Relaxed point defects in PbZrO3 (Pbam)

Each is one defect in a periodic cell, named by the atoms that it adds and removes. Nearby atoms may have rearranged, and its site needn't be the most stable one. Unless it was free, the lattice is the bulk crystal's, which may come from another functional.

One O vacancy (O47Pb16Zr16, charge -4), relaxed in HSE06:
79
Lattice="-5.9167 0 8.221 5.9167 0 8.221 0 11.8255 0" pbc="T T T"
O 0.083 2.967 1.807
O -0.065 8.832 1.792
Zr 1.428 4.479 2.048
Zr -1.43 7.342 2.049
Zr -1.342 1.332 2.081
O -0.013 5.898 2.091
Zr 1.334 10.485 2.078
Pb 1.181 1.264 4.019
Pb -1.848 4.31 4.019
Pb -1.178 10.549 4.038
O -1.354 1.816 4.128
O 1.567 4.237 4.096
Pb 1.856 7.502 4.057
O -1.559 7.588 4.095
O 1.329 10.01 4.129
O 0.003 0.006 5.794
O -2.962 5.913 5.802
O 2.972 5.912 5.797
O -2.953 0.042 5.983
O 2.954 11.783 5.975
Zr 4.347 1.448 6.147
Zr -4.347 10.38 6.148
Zr -1.535 1.498 6.18
O 3.143 3.134 6.224
Zr 1.405 4.437 6.152
O 0.016 5.926 6.183
Zr -1.404 7.384 6.153
O -3.143 8.693 6.207
Zr 1.533 10.331 6.18
O -2.735 3.156 6.298
O 2.726 8.661 6.277
O 0.124 2.89 6.506
O -0.129 8.945 6.51
O -1.17 1.142 8.212
O 4.459 1.515 8.172
Pb -1.822 4.412 8.199
O -4.16 4.738 8.19
O 1.812 4.659 8.216
O 4.157 7.088 8.188
O -1.807 7.181 8.216
Pb 1.817 7.41 8.191
O -4.443 10.305 8.174
O 1.164 10.691 8.207
Pb 1.201 1.552 8.271
Pb 4.213 4.107 8.323
Pb -4.22 7.728 8.337
Pb -1.203 10.259 8.269
Pb -4.678 1.309 8.602
Pb 4.647 10.501 8.621
O 0.184 2.827 10.027
O -0.166 8.985 10.015
O -2.816 3.049 10.059
O 2.847 8.807 10.054
O 3.186 3.083 10.159
O -3.171 8.759 10.162
O 2.927 0.01 10.329
Zr -1.524 1.441 10.275
Zr 1.426 4.462 10.257
O -0.009 5.905 10.32
Zr -1.433 7.369 10.258
Zr 1.516 10.383 10.274
O -2.957 0.014 10.359
O -0.01 11.819 10.548
O -2.942 5.913 10.556
O 2.93 5.923 10.557
O -1.287 1.74 12.296
O 1.651 4.114 12.304
O -1.642 7.71 12.306
O 1.29 10.089 12.296
Pb 1.116 1.564 12.433
Pb -1.117 10.273 12.444
Pb -1.863 4.42 12.473
Pb 1.862 7.402 12.492
O 0 0.001 14.13
O 0.009 5.919 14.161
O 0.12 2.88 14.364
Zr 1.407 4.441 14.4
Zr -1.398 7.382 14.399
O -0.123 8.953 14.369

One interstitial H atom (HO48Pb16Zr16), relaxed in r2SCAN with the lattice free:
81
Lattice="5.9541 0.0027 8.3086 5.958 -0.0187 -8.3114 17.8521 11.8502 0.0111" pbc="T T T"
O 14.925 5.883 -6.445
O 9.175 3.092 -6.246
Zr 13.347 4.52 -6.222
Zr 16.454 7.266 -6.234
O 20.574 8.711 -6.247
O 5.964 0.032 -5.93
O 10.581 1.756 -4.164
Pb 10.151 4.129 -4.158
O 13.635 4.364 -4.167
O 16.152 7.456 -4.154
Pb 19.665 7.697 -4.208
O 19.182 10.072 -4.156
Pb 7.055 1.503 -4.095
Pb 22.663 10.302 -4
O 5.952 -0.01 -2.446
O 20.876 11.81 -2.18
O 8.898 0.037 -2.142
Zr 10.377 1.417 -2.07
O 6.18 2.798 -2.058
O 9.17 3.123 -2.098
Zr 13.358 4.464 -2.097
O 11.934 5.922 -2.111
Zr 16.417 7.326 -2.114
O 20.595 8.72 -2.081
O 23.59 9.023 -2.114
Zr 19.38 10.46 -2.063
Zr 4.396 1.443 -2.049
O 12.128 2.809 -2.035
O 17.965 5.976 -1.971
Zr 25.364 10.44 -2.041
O 14.896 5.921 -1.878
O 17.719 8.95 -1.935
Pb 19.476 7.367 -0.51
O 4.725 1.448 0.003
O 10.664 1.469 -0.007
Pb 13.073 1.789 -0.014
O 7.614 4.207 -0.005
O 13.584 4.208 -0.012
Pb 10.035 4.373 0.025
O 16.196 7.624 -0.001
O 22.28 7.613 -0.005
Pb 16.671 10.031 -0.032
Pb 22.583 10 0.021
O 25.002 10.368 0.005
O 19.101 10.468 0.005
Pb 7.149 1.785 0.067
Pb 16.011 4.404 0.082
Pb 13.782 7.415 0.108
O 14.905 5.915 1.765
H 19.907 8.015 1.828
O 6.19 2.812 2.038
O 12.11 2.84 2.003
O 17.839 5.904 2.036
O 11.982 5.955 2.042
O 17.669 9.023 1.992
O 8.902 0.013 2.115
Zr 4.4 1.415 2.058
Zr 10.347 1.433 2.056
O 9.148 3.1 2.072
Zr 13.352 4.458 2.096
Zr 16.461 7.371 2.105
O 20.554 8.688 2.087
O 23.503 9.068 2.078
Zr 25.348 10.425 2.059
Zr 19.294 10.515 2.08
O 20.891 11.764 2.18
O 5.96 0.006 2.421
Pb 7.075 1.558 4.102
O 10.581 1.76 4.146
Pb 10.089 4.134 4.139
O 13.659 4.405 4.146
Pb 22.679 10.309 4.062
O 16.123 7.459 4.152
O 19.194 10.103 4.164
Pb 19.608 7.692 4.423
O 23.794 11.842 5.934
O 9.145 3.091 6.203
Zr 13.358 4.425 6.189
Zr 16.455 7.332 6.235
O 20.634 8.777 6.229
O 14.87 5.944 6.497

One interstitial He atom (HeO48Pb16Zr16), relaxed in r2SCAN with the lattice free:
81
Lattice="5.9488 -0.0007 8.2273 5.9488 -0.0007 -8.2273 17.8449 11.8289 0" pbc="T T T"
Zr 13.324 4.473 -6.157
Zr 16.426 7.37 -6.165
O 14.866 5.921 -5.815
O 23.795 11.821 -5.802
Pb 7.095 1.483 -4.124
O 10.576 1.85 -4.114
O 13.555 4.086 -4.117
Pb 10.059 4.421 -4.115
Pb 19.681 7.408 -4.114
O 16.185 7.745 -4.11
O 19.162 9.983 -4.113
Pb 22.645 10.349 -4.102
O 5.944 0.011 -2.424
O 14.872 5.913 -2.412
O 8.922 0.001 -2.304
O 2.972 0.003 -2.246
O 11.895 5.916 -2.224
O 17.844 5.915 -2.216
Zr 10.349 1.45 -2.069
Zr 4.382 1.464 -2.071
Zr 13.313 4.461 -2.062
Zr 16.416 7.359 -2.07
Zr 19.408 10.369 -2.071
Zr 25.341 10.381 -2.069
O 12.101 2.82 -1.858
O 23.588 9.011 -1.858
O 6.109 2.859 -1.817
O 9.113 3.084 -1.83
O 15.06 3.096 -1.835
O 14.679 8.749 -1.831
O 20.63 8.737 -1.833
O 17.683 8.973 -1.815
He 8.921 0.002 0
O 4.722 1.184 0
O 10.749 1.25 0
Pb 13.076 1.569 0
Pb 7.042 1.676 0
Pb 10.103 4.321 0
Pb 16.038 4.363 0
O 7.731 4.72 0
O 13.667 4.733 0
O 16.06 7.113 0
O 22.021 7.096 0
Pb 13.688 7.512 0
Pb 19.65 7.469 0
Pb 16.748 10.157 0
Pb 22.613 10.261 0
O 24.94 10.579 0
O 19.067 10.652 0
O 6.109 2.859 1.817
O 9.113 3.084 1.83
O 15.06 3.096 1.835
O 14.679 8.749 1.831
O 20.63 8.737 1.833
O 17.683 8.973 1.815
O 12.101 2.82 1.858
O 23.588 9.011 1.858
Zr 10.349 1.45 2.069
Zr 4.382 1.464 2.071
Zr 13.313 4.461 2.062
Zr 16.416 7.359 2.07
Zr 19.408 10.369 2.071
Zr 25.341 10.381 2.069
O 2.972 0.003 2.246
O 11.895 5.916 2.224
O 17.844 5.915 2.216
O 8.922 0.001 2.304
O 5.944 0.011 2.424
O 14.872 5.913 2.412
Pb 7.095 1.483 4.124
O 10.576 1.85 4.114
O 13.555 4.086 4.117
Pb 10.059 4.421 4.115
Pb 19.681 7.408 4.114
O 16.185 7.745 4.11
O 19.162 9.983 4.113
Pb 22.645 10.349 4.102
O 14.866 5.921 5.815
O 23.795 11.821 5.802
Zr 13.324 4.473 6.157
Zr 16.426 7.37 6.165

One interstitial Co atom (CoO48Pb16Zr16, net moment 1 μB), relaxed in r2SCAN with the lattice free:
81
Lattice="5.9364 0.0084 8.3295 5.9418 0.0123 -8.3334 -17.797 11.8383 0.0031" pbc="T T T"
O -2.953 5.927 -6.574
Zr 4.399 1.486 -6.291
Zr -10.334 10.43 -6.273
O 5.928 0.011 -5.853
Pb 1.169 1.56 -4.356
Pb -1.794 4.109 -4.267
Pb -7.041 10.34 -4.261
O 1.755 4.381 -4.154
O -7.659 7.451 -4.163
Pb -4.157 7.715 -4.19
O -10.541 10.059 -4.17
O 4.554 1.822 -4.147
O 5.94 0.015 -2.498
O -8.926 11.851 -2.215
Zr 4.364 1.424 -2.052
O 6.131 2.834 -2.098
O -2.783 3.09 -2.093
Zr -4.542 4.502 -2.09
Zr 1.494 4.511 -2.133
O -5.883 6.021 -2.068
Zr -7.374 7.412 -2.095
Zr -1.419 7.437 -2.139
O -9.139 8.737 -2.087
O -3.237 8.694 -2.088
Zr -10.34 10.399 -2.072
O -14.765 11.744 -2.131
O -0.052 5.901 -1.994
O -12.103 9.047 -2.028
O -6.172 9.066 -2.018
O 0.081 2.948 -1.925
O 2.999 2.94 -1.9
O -2.956 5.922 -1.802
Pb -1.545 4.404 -0.613
Pb 1.194 1.848 -0.114
Pb -4.076 7.407 -0.126
O -1.26 1.343 -0.026
O 4.757 1.426 0.006
Pb 7.182 1.895 0.024
O -4.473 4.249 -0.021
O 1.617 4.254 0.016
Pb -10.008 7.397 0.028
O -7.577 7.661 0.008
O -1.667 7.689 -0.015
Pb -13.062 10.075 0.005
Pb -7.106 10.072 0.008
O -10.653 10.424 0
O -4.708 10.402 -0.003
Pb 4.068 4.438 0.09
O -2.957 5.938 1.868
Zr 4.395 1.421 2.043
O 0.123 2.869 1.979
O -2.887 2.995 1.959
Co -1.362 4.452 1.97
O 0.036 6.009 2.006
O -6.165 9.049 2.042
O 6.162 2.812 2.089
O 3.193 3.118 2.058
Zr -4.439 4.506 2.072
Zr 1.403 4.498 2.1
O -5.954 5.896 2.077
Zr -7.339 7.355 2.098
Zr -1.464 7.397 2.076
O -9.146 8.727 2.084
O -3.196 8.761 2.121
O -12.131 9.081 2.054
Zr -10.307 10.412 2.051
O -14.792 11.799 2.155
O -8.896 11.849 2.229
O 5.953 0.023 2.465
Pb -4.136 7.741 4.111
Pb -7.063 10.418 4.098
O 4.592 1.784 4.153
O 1.723 4.433 4.156
O -7.683 7.431 4.158
O -10.549 10.056 4.165
Pb 1.071 1.494 4.266
Pb -1.632 4.262 4.463
O 5.969 0.045 5.922
Zr 4.397 1.366 6.232
Zr -10.348 10.424 6.252
O -2.978 5.936 6.587

One interstitial Cu atom (CuO48Pb16Zr16), relaxed in r2SCAN with the lattice free:
81
Lattice="5.9456 -0.0164 8.2549 5.9457 -0.0165 -8.255 17.8044 11.7975 0" pbc="T T T"
Zr 13.292 4.431 -6.227
Zr 16.313 7.388 -6.239
O 14.783 5.927 -5.855
O 23.695 11.727 -5.875
Pb 7.114 1.508 -4.13
O 10.573 1.798 -4.132
O 13.426 4.1 -4.132
Pb 10.083 4.453 -4.133
Cu 17.7 6.074 -4.131
Pb 19.84 7.62 -4.132
O 16.234 7.673 -4.132
O 19.086 10.014 -4.132
Pb 22.625 10.339 -4.131
O 14.782 5.927 -2.409
O 23.696 11.728 -2.388
O 2.938 0.026 -2.211
O 8.885 0.011 -2.232
O 17.794 5.859 -2.162
Zr 4.403 1.43 -2.052
Zr 10.331 1.452 -2.069
O 11.862 5.868 -2.135
Zr 25.303 10.316 -2.078
Zr 19.339 10.363 -2.051
Zr 13.292 4.431 -2.037
Zr 16.313 7.388 -2.024
O 6.161 2.791 -1.88
O 15.064 3.071 -1.921
O 20.612 8.719 -1.904
O 12.084 2.78 -1.83
O 9.11 3.076 -1.831
O 14.679 8.753 -1.811
O 17.643 8.94 -1.774
O 23.615 8.913 -1.756
Pb 19.54 7.433 -0.061
O 4.741 1.194 -0.006
O 10.687 1.177 -0.003
Pb 7.146 1.544 -0.02
Pb 13.091 1.527 0.011
Pb 16.072 4.346 -0.021
Pb 10.127 4.362 0.011
O 7.731 4.7 -0.02
O 13.678 4.684 0.012
O 15.998 7.026 0.008
O 21.944 7.01 -0.017
Pb 22.574 10.247 -0.025
Pb 16.629 10.264 0.016
O 24.963 10.644 -0.005
O 19.018 10.661 -0.004
Pb 13.595 7.448 0.051
O 17.67 8.928 1.746
O 6.14 2.795 1.823
O 15.057 3.06 1.823
O 20.624 8.737 1.803
O 23.588 8.925 1.766
O 12.106 2.775 1.87
O 9.119 3.088 1.913
O 14.666 8.735 1.896
Zr 10.349 1.413 2.044
Zr 16.421 7.331 2.042
Zr 25.284 10.346 2.042
Zr 4.384 1.468 2.06
Zr 13.349 4.421 2.077
O 17.806 5.851 2.127
Zr 19.357 10.332 2.07
O 2.94 0.027 2.223
O 8.882 0.011 2.202
O 11.849 5.876 2.156
O 14.869 5.876 2.423
O 23.712 11.762 2.412
Pb 7.056 1.486 4.121
O 10.575 1.749 4.123
O 13.61 3.952 4.123
Pb 9.895 4.137 4.122
Pb 19.602 7.248 4.123
O 16.34 7.665 4.123
O 19.091 9.972 4.123
Pb 22.606 10.345 4.123
O 14.87 5.875 5.824
O 23.712 11.762 5.835
Zr 13.349 4.422 6.169
Zr 16.421 7.331 6.204

One interstitial C atom (CO48Pb16Zr16), relaxed in r2SCAN with the lattice free:
81
Lattice="5.9504 -0.0182 8.2419 5.9504 -0.0182 -8.2419 17.8148 11.7781 0" pbc="T T T"
Zr 13.31 4.419 -6.221
Zr 16.4 7.328 -6.17
O 23.747 11.729 -5.862
O 14.865 5.869 -5.818
Pb 7.116 1.446 -4.166
O 10.582 1.79 -4.153
Pb 10.095 4.334 -4.158
Pb 19.706 7.367 -4.227
O 15.984 7.88 -4.193
O 13.518 4.048 -4.141
O 19.126 9.959 -4.136
Pb 22.625 10.26 -4.139
C 17.833 5.855 -2.918
O 14.863 5.86 -2.425
O 23.749 11.731 -2.42
O 11.883 5.873 -2.176
O 26.741 11.744 -2.233
O 20.79 11.762 -2.221
Zr 4.402 1.441 -2.094
Zr 10.372 1.4 -2.082
Zr 13.318 4.425 -2.083
Zr 16.288 7.398 -2.101
Zr 19.364 10.305 -2.094
Zr 25.295 10.309 -2.082
O 6.158 2.796 -1.869
O 12.105 2.776 -1.852
O 9.177 3.067 -1.885
O 14.59 8.679 -1.885
O 17.608 8.95 -1.869
O 23.562 8.933 -1.852
O 15.052 3.021 -1.827
O 20.615 8.688 -1.827
O 17.833 5.855 -1.623
O 4.78 1.146 -0.028
O 10.7 1.145 -0.017
Pb 7.126 1.523 -0.009
Pb 13.099 1.514 -0.046
Pb 10.147 4.337 0.009
Pb 16.016 4.278 -0.001
O 7.821 4.623 0.006
O 13.664 4.698 0.002
O 22.003 7.011 0.002
O 15.945 7.123 0.006
Pb 13.62 7.409 0.009
Pb 19.651 7.431 -0.001
Pb 16.64 10.222 -0.009
Pb 22.568 10.195 -0.046
O 18.986 10.6 -0.028
O 24.967 10.564 -0.017
O 6.147 2.798 1.804
O 12.11 2.76 1.835
O 15.083 3.022 1.754
O 20.584 8.688 1.754
O 17.619 8.947 1.804
O 23.557 8.95 1.835
O 9.161 3.082 1.905
O 14.605 8.664 1.905
Zr 4.408 1.429 2.031
Zr 10.358 1.408 2.047
Zr 16.407 7.308 2.021
Zr 19.358 10.317 2.031
Zr 25.309 10.302 2.047
Zr 13.317 4.399 2.072
O 17.833 5.855 2.102
O 11.883 5.873 2.214
O 26.741 11.744 2.189
O 20.79 11.762 2.185
O 5.97 -0.002 2.379
O 14.851 5.858 2.424
O 13.732 3.848 4.049
Pb 10.011 4.361 4.015
Pb 7.091 1.468 4.103
O 10.591 1.769 4.106
Pb 19.621 7.393 4.084
O 16.199 7.679 4.101
O 19.134 9.937 4.089
Pb 22.601 10.282 4.076
O 5.968 -0.003 5.822
O 14.854 5.868 5.817
Zr 13.428 4.33 6.141
Zr 16.398 7.302 6.159

One interstitial B atom (BO48Pb16Zr16), relaxed in r2SCAN with the lattice free:
81
Lattice="5.9056 0.017 8.4292 5.893 0.0004 -8.4201 -17.6805 11.809 -0.0013" pbc="T T T"
O -2.837 5.79 -6.47
Zr 4.51 1.517 -6.399
O 2.869 2.785 -6.383
Zr -10.239 10.39 -6.287
O -11.92 11.636 -6.27
O 4.395 1.331 -4.285
O 1.64 4.344 -4.278
O -7.405 7.368 -4.271
O -10.412 10.286 -4.254
Pb 2.01 1.889 -4.217
Pb -12.909 10.611 -4.186
Pb -4.138 7.635 -4.139
Pb -7.561 9.852 -3.894
Pb -1.537 4.411 -3.816
O 2.97 2.973 -2.363
O -8.959 8.721 -2.351
O -2.762 5.696 -2.251
O 0.039 5.951 -2.324
O 2.93 0.015 -2.185
O -0.11 3.037 -2.218
O -5.866 5.94 -2.164
O -6.139 9.044 -2.235
O -8.657 11.627 -2.21
Zr 4.476 1.534 -2.094
Zr -4.472 4.492 -2.056
Zr -1.468 7.455 -2.07
Zr -10.27 10.389 -2.071
O -11.84 11.729 -2.127
Zr 1.413 4.409 -2.039
Zr -7.313 7.338 -1.977
O -3.226 8.622 -2.037
O 4.238 1.725 -0.1
O -4.681 10.302 -0.084
O -1.101 1.229 -0.03
O 1.654 4.251 -0.036
O -4.161 4.501 -0.034
O -1.714 7.107 -0.035
O -7.584 7.488 -0.002
O -10.338 10.119 -0.044
Pb -1.756 4.748 0.129
Pb -4.259 7.731 0.128
Pb -10.089 7.631 0.246
Pb -12.908 10.496 0.17
Pb 7.423 1.326 0.327
Pb 1.713 1.715 0.296
Pb -7.099 10.348 0.285
Pb 4.267 4.335 0.452
O 2.953 0.019 1.914
Zr 4.614 1.358 1.937
O 0.111 6.026 1.937
O -3.107 8.728 1.915
O -11.95 9.008 1.947
O -8.882 11.795 1.899
O 3.018 2.89 1.977
O 5.85 3.069 1.951
O -5.829 5.999 2.011
O -9.095 8.676 2.039
O -6.022 8.951 1.971
O 0.154 2.849 2.077
Zr -4.475 4.494 2.087
Zr 1.452 4.536 2.14
O -2.722 5.698 2.122
Zr -1.435 7.429 2.112
Zr -7.311 7.39 2.171
Zr -10.334 10.39 2.198
O 5.948 0.014 3.139
O 4.506 1.438 4.219
O 1.555 4.317 4.163
O -7.609 7.464 4.205
O -10.097 9.98 4.213
B 5.495 0.495 4.34
Pb 1.482 1.94 4.31
Pb -1.766 4.802 4.325
Pb -4.446 7.431 4.64
O 5.9 0.108 5.595
O 2.971 2.943 6.021
O 0.137 2.877 6.135
O -2.941 5.914 6.081
O -5.845 8.784 6.128
Zr -10.209 10.393 6.269
Zr 4.306 1.528 6.502
